Relaxed point defects in Ba3CaRu2O9 (P63/mmc)

Each is one defect in a periodic cell, named by the atoms that it adds and removes. Nearby atoms may have rearranged, and its site needn't be the most stable one. Unless it was free, the lattice is the bulk crystal's, which may come from another functional.

One interstitial K atom (Ba18Ca6KO54Ru12, net moment 1 μB), relaxed in r2SCAN with the lattice free:
91
Lattice="-0.0496 -10.2942 0.0326 8.8902 -5.1031 0.1937 0.2833 -0.0428 14.7468" pbc="T T T"
O 1.137 -3.908 0.953
O 6.942 -4.179 1.086
Ba 8.765 -11.955 1.294
O 4.08 -9.286 1.272
Ba 2.844 -1.713 1.334
O 5.539 -12.094 1.436
O 2.641 -6.915 1.446
Ba 5.8 -6.806 1.409
O 1.31 -9.329 1.519
O 4.228 -4.232 1.528
O 7.322 -9.366 1.621
O 8.465 -6.795 1.56
Ru 5.749 -3.451 2.336
Ru 2.774 -8.525 2.418
Ru 8.791 -8.436 2.443
O 7.163 -13.115 3.475
O 0.439 -4.778 3.454
O 1.276 -2.445 3.492
Ba 5.624 -10.226 3.602
O 4.247 -7.802 3.638
O 5.951 -5 3.72
O 2.967 -10.074 3.769
Ba 3.102 -5.217 3.801
Ba 8.929 -5.153 3.858
O 4.642 -2.741 3.909
O 7.613 -7.948 4.046
O 1.653 -7.841 3.991
K 8.277 -11.591 4.69
Ru 0.283 -3.427 5.006
Ru 6.109 -3.483 5.099
Ru 3.136 -8.591 5.161
O 1.831 -4.103 5.899
O 7.61 -14.44 6.041
O 4.685 -9.354 5.968
O 6.103 -12.131 6.071
Ba 3.157 -12.012 6.141
O 0.212 -1.869 6.057
O 3.247 -7.004 6.196
Ba 6.141 -6.905 6.153
O 8.027 -9.53 6.341
O 4.94 -4.307 6.297
O 1.953 -9.431 6.372
Ba 0.607 -7.121 6.885
Ca 0.195 -0.071 7.381
Ca 6.183 -10.334 7.451
Ca 3.215 -5.118 7.468
O 4.433 -11.158 8.707
O 7.39 -6.046 8.739
O 3.21 -3.305 8.741
O 6.101 -8.485 8.788
O 1.588 -5.971 8.85
Ba 0.2 -3.487 8.822
O 1.696 -1.026 8.782
O 0.162 -8.592 8.856
O 4.655 -6.124 8.874
Ba 6.104 -13.744 9.013
O 7.651 -11.28 9.002
Ba 3.203 -8.632 9.023
Ru 3.114 -12.013 9.774
Ru 6.093 -6.886 9.812
Ru 9.03 -11.987 10.111
O 4.502 -12.724 11.075
O 3.085 -10.472 11.132
Ba 0.177 -10.312 11.067
O 1.563 -7.64 11.115
O 7.475 -7.611 11.11
Ba 3.144 -5.166 11.106
O 1.897 -2.531 11.136
Ba 6.135 -10.297 11.2
O 4.818 -7.697 11.213
O 6.079 -5.35 11.165
O 7.697 -12.831 11.412
O 9.005 -10.391 11.388
Ru 3.188 -12.023 12.479
Ru 6.172 -6.88 12.517
Ru 9.095 -11.998 12.639
O 4.585 -11.166 13.418
Ba 3.16 -8.597 13.377
O 1.61 -6.08 13.429
O 7.595 -6.057 13.438
Ba 6.144 -3.442 13.411
O 3.355 -3.337 13.418
O 0.325 -8.488 13.473
O 6.26 -8.478 13.524
Ba 9.104 -8.549 13.468
O 1.882 -0.995 13.545
O 4.817 -6.138 13.608
O 7.756 -11.272 13.765
Ca 3.121 -5.15 14.784
Ca 6.083 -10.284 14.869
Ca 9.075 -5.131 14.905
